Relaxed structures from a DFT study of an O vacancy holding one H in amorphous In-Ga-Zn oxide (In:Ga:Zn = 2:3:1)

They can include metastable forms and reference structures, such as a clean host or a free molecule. Learned potentials proposed many of the starting structures, and made any amorphous part.

A periodic cell (Ga36HIn24O101Zn12, charge -1), relaxed in HSE06:
174
Lattice="12.983 0 0 0 12.983 0 0 0 12.983" pbc="T T T"
O 0.165 4.042 0.026
O 2.013 7.196 0.04
O 2.943 11.673 0.115
Ga 8.825 4.423 0.211
Ga 4.878 12.088 0.213
O 10.172 5.756 0.265
In 2.152 9.73 0.289
Ga 10.056 9.228 0.508
O 6.684 12.325 0.45
Ga 12.039 5.362 0.595
O 5.366 10.025 0.572
In 7.592 1.123 0.809
Ga 6.146 6.304 0.79
Ga 4.921 3.331 0.89
O 0.428 12.677 0.893
Zn 7.258 10.589 1.018
Zn 1.824 3.525 1.057
O 12.377 7.17 1.224
O 11.702 2.009 1.381
O 8.831 2.986 1.384
O 4.36 0.377 1.501
O 11.317 9.929 1.62
O 5.591 4.86 1.693
In 2.331 12.905 1.68
O 6.383 7.688 1.911
O 9.241 8.198 1.857
O 9.328 0.146 1.985
Ga 4.956 8.833 2.03
O 3.14 8.922 1.956
O 0.793 9.988 2.027
Zn 12.309 11.534 1.996
Ga 10.133 1.814 2.149
In 2.191 6.911 2.1
O 1.735 1.856 2.177
O 11.515 4.916 2.388
O 1.512 4.962 2.367
O 4.251 2.872 2.538
Ga 12.374 8.598 2.462
Ga 12.915 1.6 2.647
In 10.128 6.432 2.575
O 6.899 1.712 2.722
O 8.313 5.468 2.725
O 7.795 10.607 2.931
Ga 5.181 1.178 2.962
O 3.853 6.597 3.273
Ga 9.055 11.961 3.349
Ga 0.032 4.572 3.385
O 12.417 12.969 3.382
In 8.006 3.499 3.507
Zn 7.18 6.906 3.544
O 0.857 7.861 3.502
Ga 9.353 9.107 3.505
O 2.493 11.818 3.511
In 4.719 4.721 3.637
Ga 1.765 10.048 3.607
O 11.06 8.092 3.803
O 5.289 9.207 3.81
O 9.798 2.336 3.897
O 5.439 12.152 3.874
O 0.204 2.887 3.981
O 10.171 10.664 4.037
Zn 2.36 2.371 4.114
Ga 6.36 10.628 4.138
O 4.12 1.197 4.529
O 6.263 3.655 4.646
O 8.188 8.21 4.626
Ga 3.808 12.328 4.732
O 0.279 10.557 4.811
O 8.49 12.862 4.844
O 12.911 5.522 4.966
O 5.928 6.274 4.964
In 4.134 7.793 4.995
O 2.662 9.318 5.027
O 3.486 3.806 5.154
Ga 0.762 7.179 5.202
Ga 9.759 1.169 5.308
Zn 11.505 9.844 5.297
In 0.101 12.68 5.326
O 8.662 4.654 5.375
O 1.574 1.137 5.53
O 2.426 6.649 5.796
O 6.898 10.588 5.907
O 11.138 0.204 6.009
In 5.233 2.333 6.007
Ga 6.954 5.094 6.094
Ga 7.478 12.28 6.322
Ga 2.825 4.977 6.402
In 7.156 8.382 6.435
O 3.573 11.708 6.428
Ga 12.677 4.496 6.518
O 0.088 8.28 6.523
O 8.964 2.156 6.626
Ga 9.704 3.832 6.619
O 6.466 0.778 6.749
O 11.477 3.129 6.687
In 1.518 10.018 6.656
O 5.069 8.437 6.807
O 1.411 3.902 6.99
O 10.689 10.453 6.97
Ga 1.844 2.052 7.089
O 0.56 11.752 7.207
O 6.22 3.757 7.25
O 7.473 6.5 7.311
O 3.665 1.714 7.408
H 12.118 5.654 7.386
Ga 10.603 12.219 7.525
O 3.919 5.516 7.738
Zn 4.594 10.232 7.725
O 8.744 12.471 7.695
Ga 3.824 12.9 7.873
O 2.81 9.34 8.143
In 7.94 1.402 8.247
O 9.706 4.703 8.176
Zn 9.204 6.532 8.227
O 10.641 7.819 8.197
O 8.111 9.115 8.205
Ga 12.499 7.707 8.254
Ga 9.926 9.5 8.327
O 0.728 1.516 8.412
O 5.272 11.93 8.489
In 11.692 2.168 8.65
In 4.14 7.471 8.557
O 11.614 0.025 8.823
Ga 0.656 12.653 8.836
In 5.193 4.372 8.932
O 2.572 12.486 9.132
O 12.918 9.306 9.164
O 9.645 2.112 9.411
O 5.311 9.162 9.44
In 0.416 5.706 9.732
Ga 7.138 9.469 9.706
O 12.461 3.797 9.811
Zn 8.994 4.136 9.834
O 10.1 10.492 9.833
O 6.778 1.108 9.886
O 2.57 7.278 9.991
In 1.835 9.191 10.013
O 7.017 4.183 10.079
O 5.094 6.191 10.058
Ga 6.021 12.434 10.089
O 4.378 2.96 10.224
O 9.137 6.299 10.337
O 7.32 11.162 10.421
O 0.598 11.861 10.572
O 2.03 4.721 10.711
In 7.059 6.236 10.793
In 11.939 10.226 10.82
Zn 6.182 2.571 11.003
Zn 2.892 11.93 10.97
Ga 2.859 3.109 11.181
O 7.115 8.317 11.164
O 11.71 1.715 11.341
Ga 9.873 1.884 11.263
Ga 12.976 3.108 11.438
O 3.279 9.794 11.395
In 9.139 11.641 11.439
O 4.737 12.471 11.376
O 1.477 1.985 11.589
O 12.184 6.147 11.561
In 3.251 6.154 11.63
Ga 10.399 6.73 11.571
O 9.433 3.601 11.678
In 5.151 8.934 11.669
O 0.62 9.374 11.861
O 10.792 8.481 11.971
In 12.702 0.072 12.052
O 8.847 0.649 12.059
O 11.148 11.67 12.077
Zn 0.124 7.636 12.447
O 4.86 7.058 12.638
O 7.443 5.558 12.729
O 6.181 2.462 12.893
O 3.423 3.857 12.864
O 8.734 10.281 12.912

A periodic cell (Ga36HIn24O101Zn12, charge +1), relaxed in r2SCAN:
174
Lattice="12.983 0 0 0 12.983 0 0 0 12.983" pbc="T T T"
O 8.705 10.148 0.015
Ga 8.826 4.333 0.102
O 2.833 11.691 0.088
In 2.092 9.732 0.231
Ga 4.788 12.128 0.213
Ga 9.795 8.794 0.55
O 5.361 10.032 0.515
O 6.55 12.364 0.674
In 7.611 1.106 0.797
Ga 6.123 6.241 0.775
Ga 4.813 3.234 0.901
Zn 1.648 3.445 1.032
Ga 11.877 5.273 0.963
O 12.542 7.034 1.043
Zn 7.237 10.64 1.03
O 0.189 12.593 0.956
Zn 12.018 11.128 1.131
O 4.159 0.467 1.432
O 8.75 2.982 1.364
O 11.171 9.547 1.542
In 2.112 0.032 1.625
O 11.72 2.442 1.609
O 5.563 4.787 1.681
O 3.17 8.793 1.722
O 9.384 0.196 1.942
In 2.308 6.85 1.859
O 6.287 7.624 1.925
O 9.168 7.89 2.035
Ga 4.961 8.89 1.969
O 0.697 9.758 2.05
Ga 10.124 1.894 2.168
O 1.713 4.894 2.298
O 1.482 1.894 2.437
Ga 12.348 8.321 2.402
O 4.21 2.841 2.605
O 6.817 1.64 2.763
O 11.636 5.231 2.776
Ga 5.089 1.094 2.929
O 7.862 10.644 2.925
Ga 12.695 2.046 3.085
O 3.723 6.603 3.336
Ga 9.193 11.98 3.327
O 8.333 5.348 3.35
O 0.764 7.286 3.401
Ga 9.454 9.081 3.438
O 2.446 11.876 3.427
In 7.809 3.343 3.486
Ga 0.393 5.25 3.489
Zn 7.191 6.929 3.518
In 4.636 4.75 3.611
Ga 1.496 10.304 3.602
O 5.237 9.349 3.743
O 5.366 12.179 3.768
O 9.689 2.48 3.87
In 10.119 6.236 3.852
O 11.173 8.125 3.949
O 10.287 10.641 3.952
O 11.774 0.769 4.053
Ga 6.403 10.726 4.081
Zn 2.428 2.404 4.164
O 0.145 3.455 4.227
O 4.055 1.176 4.557
O 8.396 8.072 4.659
Ga 3.761 12.313 4.684
O 6.209 3.797 4.84
O 2.31 9.14 4.841
O 5.831 6.408 4.918
In 4.203 7.886 4.923
O 0.228 10.882 4.863
O 8.793 12.862 4.885
O 3.371 3.877 5.106
Ga 10.059 1.237 5.237
Ga 1.155 7.5 5.257
Zn 11.547 9.872 5.34
O 0.628 5.64 5.365
O 10.728 5.087 5.508
In 12.95 12.914 5.607
O 1.439 1.411 5.65
Ga 12.445 4.263 5.754
O 7.041 10.604 5.807
In 5.254 2.229 6.01
O 2.708 6.917 6.217
Ga 7.698 12.261 6.302
O 9.001 2.369 6.377
Ga 2.787 5.064 6.366
Ga 6.273 5.184 6.35
In 7.204 8.405 6.364
O 0.079 8.484 6.425
O 3.402 11.674 6.355
O 11.16 0.516 6.596
O 6.55 0.7 6.578
In 1.594 10.211 6.642
Ga 9.95 3.883 6.692
O 5.106 8.572 6.744
O 11.72 3.25 7.035
O 10.679 10.533 7.01
O 7.34 6.458 7.219
Ga 1.896 2.162 7.28
O 4.484 5.359 7.289
O 0.472 11.767 7.345
O 3.713 1.652 7.428
O 6.341 3.452 7.421
O 1.71 4.028 7.461
Ga 10.562 12.222 7.837
O 8.719 12.543 7.82
Ga 12.455 7.483 7.94
Zn 4.627 10.173 7.892
Ga 3.806 12.835 7.855
In 7.869 1.624 8.046
O 10.586 7.71 7.985
O 9.338 4.661 8.139
O 2.787 9.39 8.132
Zn 9.058 6.523 8.215
O 8.145 9.024 8.188
In 4.12 7.361 8.292
Ga 9.977 9.419 8.278
O 5.289 11.898 8.427
O 0.806 1.461 8.572
In 11.726 2.014 8.721
In 5.078 4.101 8.97
Ga 0.698 12.591 8.974
In 0.622 5.22 9.056
O 2.605 12.401 9.146
O 11.659 12.893 9.194
O 9.629 2.034 9.306
O 12.776 8.785 9.323
O 5.308 9.021 9.421
O 2.457 7.045 9.624
Ga 7.143 9.372 9.68
O 6.773 1.115 9.775
Zn 8.807 4.066 9.824
O 10.158 10.426 9.813
O 12.349 3.709 9.88
O 4.949 6.057 9.865
In 1.791 8.987 9.954
Ga 6.094 12.416 10.027
O 6.834 4.13 10.199
O 4.27 2.703 10.277
O 8.993 6.19 10.272
H 12.262 7.286 10.271
O 7.32 11.068 10.404
O 2.041 4.512 10.53
O 0.677 11.675 10.657
In 6.886 6.175 10.843
O 12.182 6.482 10.836
In 11.908 9.995 10.906
Zn 2.946 11.753 10.932
Zn 6.138 2.418 11.046
Ga 9.727 1.707 11.143
Ga 2.728 2.92 11.21
O 7.127 8.255 11.157
In 3.293 6.008 11.321
O 3.23 9.678 11.337
O 4.791 12.344 11.344
Ga 10.337 6.592 11.427
In 9.157 11.445 11.468
O 11.536 1.704 11.569
Ga 12.762 3.139 11.562
O 9.11 3.358 11.592
In 5.151 8.898 11.653
O 1.251 1.923 11.779
O 10.563 8.329 11.928
O 0.591 9.149 11.889
In 12.738 0.073 11.954
O 8.764 0.446 12.006
O 11.229 11.511 12.212
Zn 0.312 7.243 12.291
O 4.999 6.868 12.405
O 7.544 5.609 12.8
O 2.158 6.967 12.767
O 6.117 2.384 12.932
O 3.292 3.637 12.885
O 10.33 5.466 12.947
O 0.088 4.268 12.972

A periodic cell (Ga36HIn24O101Zn12, charge +1), relaxed in HSE06:
174
Lattice="12.983 0 0 0 12.983 0 0 0 12.983" pbc="T T T"
O 8.717 10.177 0.014
Ga 8.829 4.329 0.105
O 2.848 11.699 0.097
In 2.1 9.758 0.234
Ga 4.788 12.141 0.212
O 5.367 10.014 0.517
Ga 9.799 8.822 0.554
O 6.546 12.365 0.664
In 7.606 1.098 0.794
Ga 6.108 6.227 0.777
Ga 4.81 3.215 0.905
Ga 11.877 5.276 0.949
O 0.222 12.583 0.928
Zn 1.65 3.456 1.039
O 12.533 7.032 1.035
Zn 7.233 10.64 1.024
Zn 12.035 11.127 1.12
O 4.158 0.461 1.448
O 8.745 2.975 1.363
O 11.185 9.548 1.545
In 2.118 0.034 1.636
O 11.7 2.411 1.628
O 5.544 4.774 1.674
O 3.171 8.773 1.677
In 2.308 6.846 1.857
O 6.271 7.601 1.929
O 9.364 0.188 1.959
O 9.143 7.919 2.015
Ga 4.953 8.87 1.966
O 0.705 9.763 2.055
Ga 10.106 1.879 2.186
O 1.695 4.906 2.301
O 1.476 1.888 2.44
Ga 12.344 8.313 2.396
O 4.21 2.837 2.612
O 6.811 1.642 2.748
O 11.634 5.227 2.758
Ga 5.091 1.092 2.936
O 7.824 10.657 2.928
Ga 12.694 2.046 3.09
O 8.329 5.344 3.341
O 3.738 6.608 3.306
Ga 9.162 11.961 3.329
O 0.763 7.296 3.39
Ga 9.444 9.048 3.445
O 2.432 11.888 3.437
In 7.796 3.343 3.47
Ga 0.379 5.257 3.489
Zn 7.179 6.922 3.528
In 4.638 4.751 3.609
Ga 1.48 10.316 3.611
O 5.215 9.336 3.738
In 10.119 6.197 3.835
O 5.35 12.174 3.784
O 9.653 2.462 3.881
O 11.145 8.082 3.926
O 10.252 10.615 3.951
O 11.776 0.779 4.067
Ga 6.375 10.714 4.084
Zn 2.452 2.411 4.156
O 0.126 3.462 4.223
O 4.08 1.184 4.57
O 8.351 8.091 4.661
Ga 3.749 12.328 4.691
O 6.213 3.78 4.826
O 2.291 9.153 4.844
O 5.8 6.376 4.909
In 4.187 7.871 4.917
O 0.211 10.899 4.862
O 8.798 12.844 4.892
O 3.372 3.905 5.099
Ga 10.054 1.224 5.239
Ga 1.131 7.497 5.25
Zn 11.527 9.916 5.341
O 0.532 5.669 5.352
O 10.672 5.045 5.49
O 1.447 1.416 5.634
In 12.961 12.93 5.609
Ga 12.397 4.262 5.729
O 7.02 10.61 5.809
In 5.285 2.225 6.021
O 2.687 6.899 6.158
Ga 6.265 5.194 6.348
Ga 7.698 12.256 6.3
O 9.017 2.339 6.414
Ga 2.819 5.07 6.385
In 7.2 8.423 6.377
O 0.087 8.483 6.44
O 3.399 11.685 6.356
O 11.166 0.506 6.584
O 6.579 0.71 6.6
In 1.585 10.205 6.639
Ga 9.935 3.868 6.717
O 5.101 8.56 6.737
O 10.684 10.528 7.03
O 11.716 3.271 7.051
O 7.346 6.473 7.192
Ga 1.909 2.169 7.259
O 4.48 5.404 7.317
O 0.489 11.774 7.332
O 3.72 1.649 7.408
O 6.313 3.498 7.401
O 1.73 4.031 7.456
Ga 10.58 12.222 7.829
O 8.735 12.52 7.812
Zn 4.613 10.18 7.882
Ga 3.802 12.841 7.853
Ga 12.47 7.491 7.958
O 10.6 7.713 8.01
In 7.912 1.568 8.073
O 9.328 4.665 8.148
O 2.775 9.421 8.133
Zn 9.059 6.527 8.217
O 8.15 9.025 8.198
In 4.178 7.379 8.323
Ga 9.981 9.417 8.296
O 5.28 11.904 8.431
O 0.804 1.46 8.53
In 11.739 2.014 8.714
In 5.106 4.13 8.977
In 0.617 5.188 9.038
Ga 0.708 12.599 8.961
O 2.609 12.431 9.151
O 11.672 12.902 9.176
O 9.648 2.026 9.319
O 12.8 8.775 9.349
O 5.314 9.036 9.417
O 2.529 7.095 9.63
Ga 7.143 9.381 9.687
O 6.783 1.108 9.778
Zn 8.815 4.07 9.838
O 10.175 10.416 9.83
O 12.366 3.69 9.879
O 4.988 6.065 9.88
In 1.811 9 9.954
Ga 6.096 12.412 10.026
O 6.847 4.135 10.207
O 4.276 2.744 10.263
O 8.992 6.203 10.286
H 12.267 7.273 10.281
O 7.337 11.078 10.392
O 2.058 4.539 10.517
O 0.683 11.684 10.643
In 6.903 6.176 10.863
O 12.172 6.484 10.855
In 11.917 9.976 10.918
Zn 2.957 11.768 10.93
Zn 6.13 2.424 11.04
Ga 9.748 1.707 11.156
Ga 2.733 2.942 11.2
O 7.106 8.259 11.153
In 3.302 6.03 11.306
O 3.239 9.685 11.342
O 4.8 12.35 11.345
Ga 10.337 6.602 11.439
In 9.173 11.45 11.465
O 11.553 1.684 11.572
Ga 12.771 3.119 11.561
O 9.141 3.359 11.6
O 1.263 1.924 11.731
In 5.146 8.891 11.663
In 12.751 0.06 11.943
O 10.56 8.338 11.937
O 0.613 9.157 11.897
O 8.786 0.443 12.01
O 11.25 11.501 12.201
Zn 0.327 7.251 12.295
O 4.995 6.871 12.407
O 7.529 5.588 12.806
O 2.156 6.91 12.771
O 6.111 2.366 12.93
O 3.288 3.596 12.892
O 0.069 4.237 12.979
O 10.32 5.472 12.953

A periodic cell (Ga36HIn24O101Zn12, charge +1), relaxed in r2SCAN:
174
Lattice="12.983 0 0 0 12.983 0 0 0 12.983" pbc="T T T"
O 0.076 4.229 0.019
O 10.323 5.494 0.013
Ga 8.837 4.371 0.132
O 2.843 11.656 0.134
In 2.1 9.685 0.226
Ga 4.771 12.129 0.218
Ga 9.752 8.782 0.516
O 5.389 10.04 0.516
O 6.53 12.396 0.692
In 7.607 1.133 0.804
Ga 6.1 6.236 0.767
Ga 4.788 3.213 0.858
O 0.152 12.594 0.916
Zn 1.634 3.448 1.047
Ga 11.89 5.29 0.976
O 12.607 7.027 1.028
Zn 7.261 10.689 1.039
Zn 12.036 11.082 1.071
O 4.132 0.493 1.403
O 8.728 3.022 1.399
O 11.175 9.502 1.478
In 2.077 0.026 1.603
O 11.694 2.504 1.685
O 5.534 4.771 1.655
O 3.184 8.792 1.762
In 2.313 6.858 1.9
O 6.245 7.596 1.94
O 9.357 0.253 1.971
O 9.082 7.957 2.018
Ga 4.977 8.92 1.975
O 0.698 9.772 2.038
Ga 10.102 1.941 2.226
O 1.745 4.892 2.337
O 1.446 1.882 2.436
Ga 12.373 8.313 2.369
O 4.157 2.821 2.553
O 6.782 1.695 2.762
O 11.661 5.256 2.803
Ga 5.072 1.083 2.902
O 7.867 10.692 2.935
Ga 12.683 2.089 3.143
Ga 9.199 12.014 3.345
O 8.408 5.381 3.432
O 3.732 6.582 3.43
O 0.78 7.314 3.408
Ga 9.507 9.105 3.409
O 2.438 11.885 3.408
In 7.781 3.405 3.464
In 4.527 4.684 3.531
Ga 0.396 5.24 3.528
Zn 7.306 6.994 3.46
Ga 1.501 10.308 3.595
O 5.255 9.377 3.744
O 5.355 12.194 3.735
O 9.643 2.527 3.928
O 11.204 8.155 3.918
O 10.331 10.679 3.901
In 10.202 6.24 3.998
O 11.728 0.821 4.097
Ga 6.412 10.76 4.094
Zn 2.392 2.377 4.164
O 0.235 3.459 4.301
O 4.055 1.191 4.54
O 8.526 8.076 4.68
Ga 3.751 12.324 4.658
O 6.155 3.91 4.799
O 2.334 9.165 4.847
O 0.235 10.888 4.861
O 8.8 12.887 4.914
O 6.032 6.656 5.049
In 4.248 7.928 4.953
O 3.374 3.845 5.106
Ga 10.045 1.271 5.277
O 0.778 5.679 5.346
Ga 1.193 7.547 5.263
Zn 11.558 9.871 5.321
O 1.449 1.328 5.636
O 10.96 5.182 5.625
In 12.903 12.897 5.612
O 7.043 10.609 5.811
In 5.241 2.272 5.975
Ga 12.867 4.186 6.009
Ga 2.763 5.097 6.304
Ga 6.294 5.199 6.315
O 2.75 6.972 6.283
In 7.2 8.252 6.315
O 3.424 11.683 6.329
Ga 7.685 12.26 6.315
O 9.022 2.491 6.441
O 0.086 8.507 6.418
O 6.564 0.745 6.537
O 11.127 0.513 6.636
Ga 10.125 3.904 6.593
In 1.592 10.233 6.66
O 5.137 8.581 6.798
O 11.782 3.126 6.983
O 10.636 10.553 6.965
Ga 1.897 2.11 7.249
O 1.525 3.974 7.205
O 4.477 5.344 7.239
O 7.529 6.28 7.238
O 3.724 1.683 7.412
O 6.36 3.456 7.394
O 0.461 11.787 7.351
O 8.704 12.568 7.836
Ga 3.858 12.849 7.805
Zn 4.66 10.192 7.894
Ga 10.551 12.204 7.873
In 7.846 1.633 8.042
Ga 12.474 7.627 8.027
O 10.602 7.751 8.033
O 2.812 9.41 8.128
O 8.11 8.952 8.153
Ga 9.918 9.442 8.219
O 9.904 4.685 8.298
Zn 9.106 6.56 8.317
In 4.033 7.399 8.28
O 5.348 11.923 8.383
O 0.83 1.464 8.584
In 11.734 1.966 8.724
H 10.774 4.622 8.744
In 5.078 4.135 8.928
Ga 0.765 12.595 8.976
O 2.671 12.388 9.082
O 12.828 9.095 9.176
O 11.658 12.882 9.23
O 9.591 2.103 9.323
In 0.484 5.479 9.319
O 5.296 9.057 9.448
Ga 7.136 9.38 9.649
O 2.405 7.118 9.672
O 6.749 1.128 9.771
O 4.928 6.084 9.822
O 10.101 10.43 9.762
O 12.25 3.737 9.85
Zn 8.776 4.051 9.862
In 1.778 9.094 9.965
Ga 6.08 12.421 10.024
O 6.849 4.16 10.143
O 4.256 2.777 10.262
O 9.026 6.119 10.289
O 7.308 11.073 10.389
O 2.02 4.573 10.509
O 0.832 11.776 10.681
In 6.878 6.199 10.844
O 12.241 6.358 10.899
In 11.79 9.798 10.901
Zn 2.921 11.805 10.943
Zn 6.107 2.435 11.022
O 7.154 8.262 11.129
Ga 9.711 1.719 11.159
Ga 2.692 2.969 11.181
In 3.292 6.059 11.321
O 4.777 12.357 11.344
Ga 10.476 6.521 11.381
O 3.242 9.694 11.354
In 9.156 11.454 11.434
Ga 12.721 3.161 11.548
O 11.517 1.705 11.566
O 9.098 3.359 11.641
In 5.173 8.932 11.646
O 1.221 1.964 11.704
In 12.703 0.045 11.902
O 10.5 8.289 11.886
O 0.575 9.158 11.869
O 8.757 0.444 12.008
O 11.245 11.443 12.13
Zn 0.328 7.213 12.22
O 5.028 6.877 12.365
O 7.519 5.603 12.796
O 2.184 7.02 12.797
O 6.116 2.395 12.903
O 3.266 3.651 12.866
O 8.702 10.175 12.976

A periodic cell (Ga36HIn24O101Zn12, charge +1), relaxed in HSE06:
174
Lattice="12.983 0 0 0 12.983 0 0 0 12.983" pbc="T T T"
O 0.06 4.203 0.032
O 10.315 5.486 0.022
Ga 8.833 4.362 0.134
O 2.858 11.66 0.145
In 2.11 9.706 0.227
Ga 4.77 12.15 0.211
Ga 9.755 8.805 0.529
O 5.397 10.017 0.509
O 6.524 12.397 0.677
In 7.601 1.125 0.801
Ga 6.09 6.227 0.761
Ga 4.79 3.198 0.858
O 0.182 12.581 0.894
Ga 11.889 5.286 0.972
O 12.596 7.019 1.034
Zn 7.255 10.688 1.031
Zn 1.643 3.459 1.053
Zn 12.053 11.073 1.063
O 4.129 0.495 1.411
O 8.723 3.014 1.399
O 11.186 9.499 1.489
In 2.083 0.027 1.61
O 5.521 4.764 1.642
O 11.677 2.482 1.7
O 3.188 8.771 1.721
In 2.313 6.856 1.902
O 6.23 7.57 1.945
O 9.34 0.245 1.982
O 9.055 7.984 2.008
Ga 4.976 8.903 1.966
O 0.706 9.767 2.045
Ga 10.087 1.927 2.237
O 1.732 4.905 2.339
O 1.444 1.877 2.436
Ga 12.371 8.302 2.372
O 4.163 2.823 2.556
O 6.776 1.702 2.748
O 11.668 5.246 2.796
Ga 5.074 1.083 2.907
O 7.827 10.711 2.933
Ga 12.685 2.091 3.143
Ga 9.169 11.995 3.344
O 8.412 5.374 3.431
O 3.744 6.579 3.413
O 0.783 7.321 3.408
Ga 9.499 9.07 3.426
O 2.419 11.897 3.416
In 7.775 3.403 3.456
In 4.537 4.684 3.524
Ga 0.392 5.242 3.534
Zn 7.301 6.987 3.47
Ga 1.486 10.319 3.604
O 5.234 9.37 3.734
O 5.332 12.194 3.739
O 9.617 2.513 3.932
O 11.18 8.111 3.904
O 10.294 10.653 3.905
In 10.213 6.194 3.992
O 11.735 0.828 4.1
Ga 6.383 10.756 4.094
Zn 2.407 2.388 4.157
O 0.234 3.46 4.302
O 4.075 1.204 4.549
O 8.486 8.089 4.689
Ga 3.735 12.343 4.659
O 6.159 3.907 4.79
In 4.242 7.918 4.944
O 2.318 9.176 4.851
O 0.216 10.9 4.86
O 8.802 12.874 4.913
O 3.379 3.873 5.092
O 6.016 6.648 5.055
Ga 10.041 1.258 5.269
O 0.727 5.693 5.348
Ga 1.182 7.547 5.265
Zn 11.537 9.909 5.327
O 1.457 1.325 5.622
O 10.933 5.154 5.621
In 12.914 12.908 5.606
O 7.016 10.627 5.808
In 5.263 2.273 5.984
Ga 12.876 4.175 6.01
O 2.744 6.965 6.246
Ga 2.777 5.1 6.309
Ga 6.287 5.205 6.316
In 7.188 8.248 6.324
O 3.422 11.693 6.323
Ga 7.681 12.263 6.308
O 0.096 8.507 6.435
O 6.589 0.764 6.55
O 9.039 2.468 6.461
O 11.137 0.507 6.611
Ga 10.129 3.885 6.609
In 1.591 10.23 6.659
O 5.129 8.571 6.793
O 11.791 3.141 7.01
O 10.64 10.554 6.989
Ga 1.908 2.11 7.229
O 1.536 3.967 7.172
O 7.526 6.293 7.232
O 4.464 5.37 7.258
O 0.478 11.792 7.338
O 3.73 1.678 7.392
O 6.34 3.492 7.38
O 8.717 12.561 7.822
Ga 3.858 12.851 7.795
Zn 4.651 10.195 7.891
Ga 10.565 12.22 7.852
Ga 12.477 7.637 8.04
O 10.606 7.761 8.046
In 7.879 1.601 8.056
O 2.803 9.423 8.126
O 8.105 8.963 8.151
Ga 9.912 9.446 8.235
O 9.897 4.683 8.301
Zn 9.109 6.561 8.315
In 4.053 7.409 8.285
O 5.343 11.93 8.382
O 0.834 1.464 8.555
In 11.754 1.975 8.737
H 10.766 4.628 8.736
In 5.097 4.166 8.931
Ga 0.777 12.603 8.961
O 2.676 12.401 9.072
O 12.84 9.082 9.209
O 11.665 12.894 9.205
O 9.605 2.098 9.332
In 0.455 5.478 9.352
O 5.296 9.07 9.448
Ga 7.132 9.39 9.648
O 2.449 7.151 9.671
O 6.758 1.128 9.767
O 4.951 6.099 9.826
O 10.102 10.4 9.793
O 12.258 3.728 9.871
Zn 8.784 4.052 9.879
In 1.791 9.099 9.967
Ga 6.083 12.422 10.018
O 6.856 4.172 10.143
O 4.255 2.821 10.247
O 9.03 6.124 10.295
O 7.319 11.083 10.376
O 2.028 4.606 10.512
O 0.849 11.808 10.671
In 6.888 6.203 10.851
O 12.234 6.358 10.927
In 11.785 9.763 10.919
Zn 2.928 11.824 10.934
Zn 6.094 2.442 11.01
O 7.137 8.263 11.115
Ga 9.725 1.714 11.166
Ga 2.695 2.996 11.175
In 3.3 6.085 11.306
O 4.781 12.37 11.338
Ga 10.47 6.52 11.401
O 3.245 9.698 11.357
In 9.166 11.452 11.432
O 11.532 1.68 11.565
Ga 12.728 3.138 11.561
O 9.119 3.352 11.648
In 5.169 8.928 11.644
O 1.235 1.972 11.671
In 12.706 0.025 11.898
O 10.5 8.283 11.909
O 0.593 9.165 11.878
O 8.778 0.435 12.009
O 11.264 11.425 12.12
Zn 0.339 7.22 12.238
O 5.03 6.881 12.359
O 7.509 5.588 12.793
O 2.187 6.972 12.804
O 6.112 2.379 12.896
O 3.267 3.616 12.872
O 8.714 10.196 12.976
